Relaxed surfaces of Sr5In (P21/c)

Miller indices refer to the conventional cell with roughly a = 18.7 Å, b = 7.5 Å, c = 8.7 Å, beta = 104.9°. A slab's termination, or an adsorbate's site, needn't be the most stable one. Unless it was free, the lattice is the bulk crystal's, which may come from another functional.

A (100) slab with N added as an adsorbate (4 In, 1 N and 20 Sr atoms), relaxed in RPBE with the first 18 atoms held:
25
Lattice="7.6167 0 0 0 9.0344 0 0 0 32.2152" pbc="T T F"
Sr 6.326 0.45 6.604
Sr 5.099 4.967 6.604
Sr 2.762 1.701 8.563
In 7.172 3.07 8.6
Sr 1.047 6.218 8.563
In 4.253 7.588 8.6
Sr 6.433 0.37 10.632
Sr 4.992 4.887 10.632
Sr 1.138 3.625 12.058
Sr 2.671 8.143 12.058
Sr 4.954 2.368 14.115
Sr 6.471 6.885 14.115
Sr 1.145 1.12 15.6
Sr 2.663 5.637 15.6
Sr 6.479 4.38 17.657
Sr 4.946 8.897 17.657
Sr 2.624 3.118 19.083
Sr 1.184 7.636 19.083
In 0.379 5.021 21.047
In 3.291 0.345 21.071
N 3.902 2.523 21.079
Sr 4.691 6.195 21.079
Sr 6.254 2.017 21.213
Sr 2.548 3.054 22.935
Sr 1.031 7.631 23.08

A (100) slab (4 In and 20 Sr atoms), relaxed in RPBE with the first 18 atoms held:
24
Lattice="7.6167 0 0 0 9.0344 0 0 0 32.2152" pbc="T T F"
Sr 6.326 0.45 6.604
Sr 5.099 4.967 6.604
Sr 2.762 1.701 8.563
In 7.172 3.07 8.6
Sr 1.047 6.218 8.563
In 4.253 7.588 8.6
Sr 6.433 0.37 10.632
Sr 4.992 4.887 10.632
Sr 1.138 3.625 12.058
Sr 2.671 8.143 12.058
Sr 4.954 2.368 14.115
Sr 6.471 6.885 14.115
Sr 1.145 1.12 15.6
Sr 2.663 5.637 15.6
Sr 6.479 4.38 17.657
Sr 4.946 8.897 17.657
Sr 2.624 3.118 19.083
Sr 1.184 7.636 19.083
In 3.371 0.417 21.112
Sr 6.573 1.785 21.145
In 0.436 4.933 21.11
Sr 4.849 6.299 21.138
Sr 2.519 3.034 23.104
Sr 1.287 7.554 23.101
